Relaxed structures: amorphous Hf62Zr38 oxynitride with 8% N

A learned potential made each cell by melting and quenching, and DFT then relaxed it at 0 K.

A cell of the glass, with its volume free (Hf22N6O61Zr13), relaxed in r2SCAN+rVV10:
102
Lattice="10.8437 0 0 0 10.8437 0 0 0 10.8437" pbc="T T T"
O 4.906 8.788 0.08
Zr 0.726 2.664 0.15
O 1.728 0.862 0.409
Hf 1.244 5.814 0.524
O 0.888 9.032 0.466
O 6.443 10.841 0.546
O 9.48 2.577 0.577
Zr 9.64 8.479 0.631
O 4.519 2.228 0.745
N 2.806 7.245 1.031
Zr 6.942 6.381 1.124
O 7.042 2.588 1.447
O 0.217 4.286 1.533
O 8.377 4.94 1.468
O 2.601 4.89 1.782
O 3.327 9.833 1.816
O 0.123 6.98 1.876
Hf 5.335 9.826 1.927
O 5.461 5.079 2.022
Hf 2.774 0.91 2.156
O 8.319 7.505 2.263
Hf 8.87 3.068 2.433
O 5.569 7.68 2.383
Hf 1.549 8.726 2.406
O 10.07 9.509 2.403
O 0.743 2.057 2.517
Zr 5.27 2.834 2.593
Hf 3.832 6.329 2.572
O 4.857 0.783 2.842
O 3.099 2.7 3.106
Hf 1.411 3.914 3.1
O 6.883 9.735 3.327
O 1.605 10.625 3.39
Zr 9.714 6.76 3.592
N 9.145 1.391 3.732
O 2.966 7.828 3.685
Hf 8.836 10.16 3.769
O 7.209 3.117 3.884
O 10.079 4.561 3.868
O 2.522 5.383 4.194
O 7.79 6.014 4.23
Zr 6.718 7.799 4.182
O 0.504 7.863 4.187
Zr 0.426 1.123 4.452
O 4.879 3.653 4.474
O 5.241 6.411 4.868
O 8.711 8.314 4.859
Hf 6.524 4.705 5.05
O 1.229 3.251 5.112
O 10.398 10.248 5.148
Hf 1.941 7.012 5.285
Hf 8.005 1.947 5.526
Hf 3.323 4.092 5.621
O 5.887 8.664 5.799
Hf 10.159 4.191 5.939
O 7.995 10.716 5.906
O 1.706 0.786 6.027
O 0.195 6.042 6.06
O 10.054 2.078 6.223
N 8.013 3.902 6.315
O 6.212 1.626 6.537
O 2.989 8.256 6.45
O 4.275 0.022 6.608
O 3.035 5.762 6.743
O 5.278 4.628 6.78
Zr 9.541 9.47 6.838
Hf 6.212 10.288 6.905
Zr 4.911 7.075 6.986
Zr 2.483 10.073 7.17
N 2.997 3.093 7.335
Hf 1.114 2.073 7.522
O 6.851 6.511 7.47
O 0.492 4.033 7.584
O 9.874 7.694 7.705
O 0.331 10.256 7.743
Hf 4.432 1.708 7.805
Zr 6.871 4.402 8.114
O 7.723 9.255 8.076
O 5.137 8.793 8.261
O 8.94 5.207 8.395
Zr 0.146 5.945 8.386
O 2.663 0.851 8.498
Hf 3.28 4.648 8.786
O 5.864 0.522 8.892
Hf 8.214 7.188 8.858
O 4.503 6.317 8.992
O 5.122 3.271 9.059
O 2.3 9.226 9.071
O 0.228 1.65 9.286
O 7.676 2.991 9.43
N 1.907 6.269 9.363
Hf 6.374 9.501 9.83
Hf 0.778 10.457 9.854
O 10.829 4.491 9.989
O 7.157 5.539 10.045
Hf 3.352 7.785 9.974
O 9.694 9.972 10.14
O 2.342 3.699 10.246
O 9.945 6.825 10.166
Hf 8.897 4.308 10.4
Zr 6.181 1.944 10.555
N 7.578 8.056 10.65

A cell of the glass, with its volume free (Hf20N4O60Zr13), relaxed in r2SCAN+rVV10:
97
Lattice="10.7177 0 0 0 10.7177 0 0 0 10.7177" pbc="T T T"
O 6.078 6.205 0.036
Hf 2.132 6.684 0.214
N 5.725 8.876 0.246
Hf 2.331 1.764 0.28
O 7.267 0.792 0.548
O 3.573 5.217 0.626
N 6.368 3.276 0.719
O 9.122 4.678 0.728
O 1.136 3.241 0.953
O 1.593 8.551 0.986
Zr 3.793 9.556 1.129
O 1.093 0.509 1.236
O 3.996 1.39 1.392
O 7.97 6.591 1.793
Hf 6.065 7.484 1.753
N 9.737 9.168 1.832
Zr 5.914 1.457 1.93
O 3.992 7.551 1.925
Hf 10.677 4.242 2.08
Zr 7.392 4.565 2.108
O 1.488 5.815 2.216
O 5.382 10.183 2.447
Hf 0.863 9.831 2.569
O 8.94 3.137 2.701
Hf 3.625 5.553 2.695
O 5.638 5.651 2.659
Hf 9.07 7.768 3.056
O 2.882 9.899 3.059
O 6.05 2.936 3.365
O 3.485 3.768 3.444
O 7.111 8.317 3.38
O 7.421 0.775 3.577
O 9.819 5.904 3.582
O 0.768 3.827 3.935
O 0.539 8.041 3.874
O 7.621 4.673 4.237
Zr 6.284 9.954 4.262
N 0.728 0.033 4.446
Hf 7.891 2.56 4.384
Zr 0.994 6.055 4.535
O 3.085 6.375 4.57
Hf 0.719 2.015 4.871
Hf 4.564 3.023 4.871
O 4.918 0.839 4.958
O 4.598 8.837 4.98
Zr 3.124 10.505 4.957
O 9.053 7.989 5.22
O 2.68 1.913 5.339
O 9.532 2.476 5.485
Hf 8.518 5.871 5.492
O 5.121 4.947 5.676
Zr 0.3 9.053 5.702
Hf 4.65 7.021 5.874
O 6.6 2.521 6.027
O 10.392 5.254 6.05
O 6.757 7.017 6.15
O 6.873 10.166 6.24
O 1.098 7.233 6.331
O 2.09 9.665 6.505
O 8.148 4.425 6.816
O 0.622 1.761 6.917
O 4.364 2.938 6.948
Zr 8.026 8.559 7.028
O 9.673 9.928 6.999
Zr 5.743 1.008 7.203
Hf 10.015 3.491 7.279
Hf 6.195 4.225 7.335
O 1.36 4.132 7.447
O 3.876 0.382 7.608
O 4.127 7.968 7.573
Zr 2.551 2.52 7.784
O 9.203 7.058 7.844
Hf 0.594 6.12 8.008
Hf 10.506 0.465 8.431
O 5.058 5.516 8.454
O 6.688 8.535 8.523
Hf 2.888 9.501 8.498
O 9.252 2.142 8.623
O 6.998 0.481 8.742
O 5.921 2.668 8.707
O 10.008 4.785 8.829
O 0.91 9.407 8.924
O 2.239 6.153 9.029
O 1.419 1.397 9.183
O 7.365 4.521 9.237
Hf 5.224 7.435 9.34
O 3.391 3.036 9.602
Zr 7.55 2.315 9.852
Hf 8.711 5.933 9.906
O 9.379 10.447 9.892
O 3.442 8.107 10.059
Hf 7.372 9.756 10.147
Zr 5.02 4.285 10.204
O 0.096 6.778 10.243
O 3.246 10.598 10.174
O 8.508 8.003 10.279
Zr 10.404 8.804 10.648

A cell of the glass, with its volume free (Hf22N6O61Zr13), relaxed in r2SCAN+rVV10:
102
Lattice="10.8194 0 0 0 10.8194 0 0 0 10.8194" pbc="T T T"
O 3.551 1.538 0.153
Zr 7.638 8.876 0.602
O 1.244 6.84 0.78
O 9.979 5.091 0.94
Hf 5.993 5.726 0.94
O 10.19 8.846 0.859
N 3.892 5.795 0.971
Zr 10.185 0.342 1.337
O 0.621 2.135 1.26
Zr 3.908 3.526 1.344
N 2.355 9.772 1.328
Hf 4.239 10.729 1.261
O 9.038 2.125 1.378
O 5.772 9.264 1.54
O 8.205 10.567 1.49
O 8.122 7.209 1.624
Hf 10.237 6.967 1.877
O 6.028 3.922 2.201
Hf 10.363 3.618 2.317
O 5.484 1.215 2.359
O 1.44 4.488 2.49
Zr 2.531 6.258 2.535
Hf 7.397 1.941 2.591
O 3.143 2.294 2.908
N 5.995 6.514 3.009
O 1.007 7.709 3.044
O 10.788 10.557 3.234
O 8.54 3.494 3.305
O 3.765 4.687 3.272
Zr 1.91 9.627 3.294
Hf 5.358 8.514 3.407
O 3.919 10.304 3.381
O 3.467 7.73 3.549
N 9.832 5.757 3.597
O 9.575 8.168 3.663
Hf 7.89 6.856 3.796
O 8.183 0.817 4.099
Hf 5.614 4.628 4.163
Hf 4.436 1.337 4.268
O 0.17 3.181 4.291
Hf 2.217 3.602 4.283
O 6.383 2.586 4.439
N 7.236 8.776 4.391
Hf 9.072 9.873 4.59
O 1.965 5.891 4.692
Zr 0.201 7.103 4.971
Zr 9.235 4.177 5.083
O 7.428 5.288 5.058
O 2.557 1.32 5.23
O 1.858 8.865 5.229
O 4.275 3.229 5.302
O 4.823 8.507 5.367
O 5.607 0.216 5.511
O 4.564 5.673 5.748
Hf 3.302 7.275 5.731
Hf 7.133 1.434 5.954
O 10.425 5.411 6.127
O 10.27 8.891 6.119
O 8.832 2.571 6.449
O 2.048 3.763 6.406
Hf 6.388 9.057 6.416
O 8.148 10.472 6.478
O 1.371 7.084 6.856
O 0.316 0.463 6.972
Hf 1.943 1.765 7.103
O 7.968 7.885 7.102
Zr 4.352 4.168 7.192
Hf 1.464 9.405 7.173
O 3.275 8.538 7.406
Hf 1.079 5.204 7.471
O 6.111 2.128 7.61
O 5.635 7.452 7.638
Hf 9.747 1.628 8.039
Hf 9.239 9.192 8.03
O 5.62 10.049 8.024
O 6.082 4.762 8.07
O 2.617 0.15 8.188
O 3.582 2.482 8.21
O 3.08 5.407 8.269
O 8.993 5.612 8.288
N 0.577 2.743 8.608
Zr 7.22 6.557 8.608
O 0.322 8.853 8.747
Hf 4.738 0.842 8.882
O 8.999 0.079 8.987
Zr 4.53 8.424 9.03
O 8.684 2.852 9.325
Zr 6.68 3.244 9.429
O 0.61 5.516 9.372
O 8.291 8.249 9.6
Zr 9.604 4.593 9.813
O 2.767 7.827 9.864
O 6.109 1.481 10.152
Hf 2.486 5.802 10.238
O 4.468 10.068 10.198
Zr 1.629 1.95 10.344
O 5.963 7.301 10.302
O 7.563 5.094 10.375
O 0.586 0.127 10.484
O 5.258 4 10.651
Hf 1.195 8.903 10.693
O 2.357 3.828 10.782

A cell of the glass, with its volume free (Hf22N6O63Zr14), relaxed in r2SCAN+rVV10:
105
Lattice="10.7447 0 0 0 10.7447 0 0 0 10.7447" pbc="T T T"
O 10.504 8.876 0.006
Hf 2.351 0.117 0.124
Zr 9.273 3.21 0.13
O 5.153 8.247 0.174
O 4.363 0.31 0.36
O 7.524 6.954 0.35
O 0.187 4.31 0.507
Zr 3.408 7.2 0.593
O 6.592 1.269 0.993
O 2.539 9.014 0.99
Hf 5.994 9.962 1.003
O 2.539 1.933 1.066
O 8.123 9.877 1.087
Hf 6.442 5.41 1.155
O 5.135 3.479 1.421
O 7.732 3.799 1.368
N 9.953 6.778 1.628
O 0.918 0.049 1.652
Hf 0.764 8.443 1.838
Hf 9.665 0.404 1.877
O 1.821 6.672 1.905
O 2.117 4.06 2.096
N 4.739 6.246 2.137
O 10.233 2.57 2.163
Hf 0.297 5.163 2.47
O 4.852 9.241 2.592
Hf 6.599 2.417 2.671
Zr 1.596 2.006 2.933
Hf 3.837 4.605 3.029
O 7.237 6.247 3.019
O 10.033 9.233 3.056
O 8.267 1.143 3.221
Zr 8.964 7.417 3.356
Hf 5.637 7.544 3.531
O 7.276 8.85 3.584
O 9.193 4.648 3.716
N 5.588 0.927 3.799
O 10.704 1.002 3.907
O 5.603 3.912 3.899
O 2.344 0.448 3.988
O 0.064 6.575 3.987
O 1.806 8.689 3.985
O 3.298 2.882 4.247
Hf 4.038 10.271 4.199
Hf 9.56 2.689 4.289
O 0.776 3.522 4.32
O 2.882 5.546 4.6
O 7.556 2.927 4.681
Zr 7.401 10.577 4.706
Zr 0.561 10.068 4.926
Zr 7.431 5.054 5.014
O 4.485 8.47 5.022
O 5.728 6.293 5.146
Hf 1.488 7.08 5.244
Hf 5.193 2.396 5.379
O 8.461 6.959 5.423
O 9.229 10.116 5.465
Hf 2.205 3.859 5.803
O 4.234 0.358 6.12
O 6.641 1.192 6.316
O 9.549 1.957 6.287
N 0.176 8.33 6.264
O 6.98 9.327 6.302
O 6.247 3.818 6.603
O 8.682 4.471 6.633
O 1.02 5.397 6.574
Hf 4.682 7.241 6.658
Hf 8.878 8.459 6.71
O 1.456 10.644 6.724
O 3.843 2.953 6.813
O 1.376 2.374 6.89
O 2.629 7.663 6.943
Hf 7.838 2.58 7.321
O 3.74 5.456 7.38
Zr 2.982 1.129 7.609
O 6.168 6.292 7.763
Hf 6.104 10.479 7.811
Zr 10.66 1.379 8.026
Zr 10.106 4.908 7.992
O 5.133 8.655 8.009
Zr 1.254 8.901 8.1
O 7.999 0.664 8.29
Zr 5.275 4.462 8.358
O 10.319 10.151 8.394
Zr 2.135 6.019 8.539
O 4.831 1.05 8.631
O 9.489 2.96 8.669
O 0.133 6.802 8.696
O 1.134 4.241 8.841
N 8.39 8.16 8.769
O 2.579 10.241 8.936
O 6.631 3.024 9.152
O 1.54 1.679 9.438
Zr 6.419 7.574 9.382
O 2.433 7.735 9.504
O 3.891 3.327 9.58
O 9.003 5.167 9.677
O 6.627 9.893 9.746
Hf 8.733 10.171 9.827
O 5.55 5.629 10.098
Hf 9.459 7.059 10.346
Hf 5.24 2.087 10.436
O 2.805 5.439 10.416
Hf 2.037 3.561 10.594
N 9.551 1.168 10.673

A cell of the glass, with its volume free (Hf21N4O60Zr12), relaxed in r2SCAN+rVV10:
97
Lattice="10.6532 0 0 0 10.6532 0 0 0 10.6532" pbc="T T T"
O 4.267 1.613 0.078
Zr 8.375 1.655 0.054
O 3.222 5.564 0.061
O 8.413 7.057 0.155
Zr 5.502 3.251 0.349
Hf 9.38 8.846 0.424
Zr 0.562 3.609 0.461
O 5.877 5.213 0.593
Hf 1.694 6.62 0.711
O 7.764 10.272 1.097
N 1.862 2.032 1.258
N 9.748 2.278 1.388
O 6.009 7.873 1.364
O 7.027 2.282 1.517
Zr 7.312 6.219 1.612
O 2.512 8.279 1.586
O 4.862 10.136 1.555
O 10.55 10.058 1.631
O 10.596 7.51 1.706
O 8.998 4.915 1.812
O 1.049 5.119 2.043
Zr 3.668 1.3 2.076
O 4.399 3.25 2.223
Hf 0.472 1.207 2.443
Zr 4.301 8.272 2.66
O 4.373 6.3 2.816
Zr 8.551 3.121 2.93
Zr 1.053 8.837 2.962
O 2.407 10.585 3.099
Zr 6.966 10.58 3.14
Hf 10.163 5.982 3.179
O 6.791 4.341 3.355
O 7.995 6.946 3.38
O 5.301 0.952 3.624
O 0.18 2.777 3.749
Hf 4.758 4.6 3.676
O 8.09 1.386 3.82
O 5.634 8.869 4.053
O 0.26 10.499 4.147
O 2.653 8.076 4.238
O 10.469 7.834 4.318
O 2.981 2.044 4.499
O 9.103 4.667 4.474
O 8.061 9.406 4.483
O 0.819 5.442 4.767
Hf 1.536 3.438 5.095
Hf 6.95 7.701 5.072
Hf 2 0.278 5.227
O 3.279 4.725 5.221
O 5.786 5.987 5.162
O 5.461 3.329 5.289
Hf 4.91 1.396 5.513
Hf 7.273 4.534 5.486
Hf 9.817 9.475 5.528
Zr 2.59 6.761 5.872
O 3.755 10.459 6.019
O 0.995 1.755 6.139
O 8.133 6.34 6.219
Hf 10.049 5.374 6.37
O 6.258 0.385 6.496
O 9.2 0.544 6.496
O 1.005 9.628 6.504
N 8.986 3.596 6.853
O 0.982 4.132 7.035
O 0.957 6.723 7.058
O 3.22 8.241 7.101
O 6.461 8.413 7.062
O 8.949 8.688 7.144
Hf 4.55 4.062 7.167
O 3.762 2.207 7.295
O 6.533 4.068 7.307
Hf 4.723 9.479 7.625
Hf 10.204 1.926 7.662
Hf 7.726 10.325 7.725
N 3.571 5.748 7.76
O 9.431 5.856 8.341
Hf 8.049 7.314 8.426
Zr 1.564 9.136 8.438
Hf 8.13 4.233 8.607
Hf 1.683 5.417 8.609
O 1.057 0.925 8.709
O 8.849 0.801 8.927
O 6.74 5.928 8.879
O 3.228 10.256 8.868
O 5.953 10.598 8.967
Zr 2.875 1.72 9.165
O 4.702 3.89 9.209
O 4.985 8.137 9.415
O 9.708 3.112 9.526
O 1.859 3.462 9.451
Hf 4.74 6.094 9.546
O 1.964 7.411 9.454
O 7.808 9.034 9.507
O 10.531 8.996 9.575
O 7.107 2.904 9.745
O 0.46 5.475 10.234
Hf 5.987 9.43 10.635

A cell of the glass, with its volume free (Hf21N6O59Zr13), relaxed in r2SCAN+rVV10:
99
Lattice="10.5976 0 0 0 10.5976 0 0 0 10.5976" pbc="T T T"
O 0.66 0.071 0.136
O 7.301 4.061 0.138
O 2.84 9.177 0.093
O 9.59 5.34 0.154
O 5.782 9.251 0.251
Hf 5.953 0.668 0.64
Hf 9.158 0.185 0.684
N 9.631 2.311 0.826
O 2.028 5.817 0.771
O 4.456 4.694 0.909
Hf 2.934 0.515 1.004
O 4.34 1.94 1.003
O 1.769 2.369 1.165
Hf 3.114 7.413 1.158
Hf 7.269 8.238 1.256
Zr 0.024 6.361 1.514
O 7.513 10.257 1.783
N 9.111 7.71 1.888
O 6.548 2.145 2.031
Zr 8.054 3.47 2.067
O 4.54 10.366 2.206
Hf 4.772 3.343 2.407
Hf 0.372 1.812 2.537
O 1.512 7.891 2.517
O 9.929 0.028 2.64
O 1.854 0.33 2.644
O 6.589 7.285 2.827
O 3.936 7.01 2.89
O 6.314 4.478 3.012
O 8.913 5.125 2.993
O 0.691 5.402 3.219
O 9.215 2.457 3.543
O 3.62 4.531 3.724
Hf 8.449 6.947 3.768
Hf 1.01 9.444 3.806
O 4.145 2.06 4.01
O 1.098 2.879 4.05
Hf 4.76 0.147 4.144
Zr 5.373 6.015 4.113
Zr 2.213 6.41 4.137
O 9.509 8.679 4.317
Zr 8.624 0.204 4.517
O 6.72 0.967 4.576
O 2.969 9.866 4.602
Zr 10.156 4.21 4.65
O 0.074 0.293 5.075
Zr 2.766 3.191 5.142
N 6.962 6.743 5.308
N 1.353 7.995 5.336
O 8.243 3.905 5.408
O 9.583 6.16 5.532
N 3.837 6.557 5.535
O 5.252 9.247 5.463
O 1.508 5.019 5.599
O 5.726 4.362 5.916
Hf 6.814 2.516 6.146
O 8.102 9.526 6.14
O 2.332 1.422 6.226
Zr 3.295 8.503 6.152
Zr 9.978 8.195 6.34
O 8.62 1.298 6.401
O 0.146 3.289 6.595
Hf 6.546 8.238 6.688
Hf 0.292 1.299 6.841
Hf 7.82 5.35 6.766
O 5.285 1.489 6.943
O 3.388 3.553 7.02
Zr 4.472 5.414 7.256
Hf 0.752 5.168 7.566
O 8.354 7.52 7.577
O 4.75 7.733 7.605
O 10.293 9.876 7.619
Hf 3.532 1.649 7.913
O 7.466 3.355 7.888
O 0.376 7.304 7.952
O 6.332 5.89 8.107
O 2.733 9.127 8.066
N 9.33 5.213 8.208
Zr 8.226 10.573 8.206
O 6.443 9.591 8.281
O 2.575 5.675 8.368
O 1.556 0.799 8.471
O 9.738 1.709 8.712
O 4.677 4.336 9.059
Hf 1.029 9.231 9.198
O 0.771 3.986 9.295
Hf 4.597 8.965 9.253
Zr 8.846 3.599 9.403
Zr 9.267 6.971 9.427
O 4.378 0.418 9.578
O 2.834 2.563 9.572
O 9.005 9.358 9.773
Hf 0.831 2.07 9.943
O 7.551 0.94 9.991
Hf 2.895 4.514 10.024
Hf 5.924 5.451 10.146
O 7.342 6.944 10.31
O 4.485 7.046 10.281
O 0.42 7.71 10.417
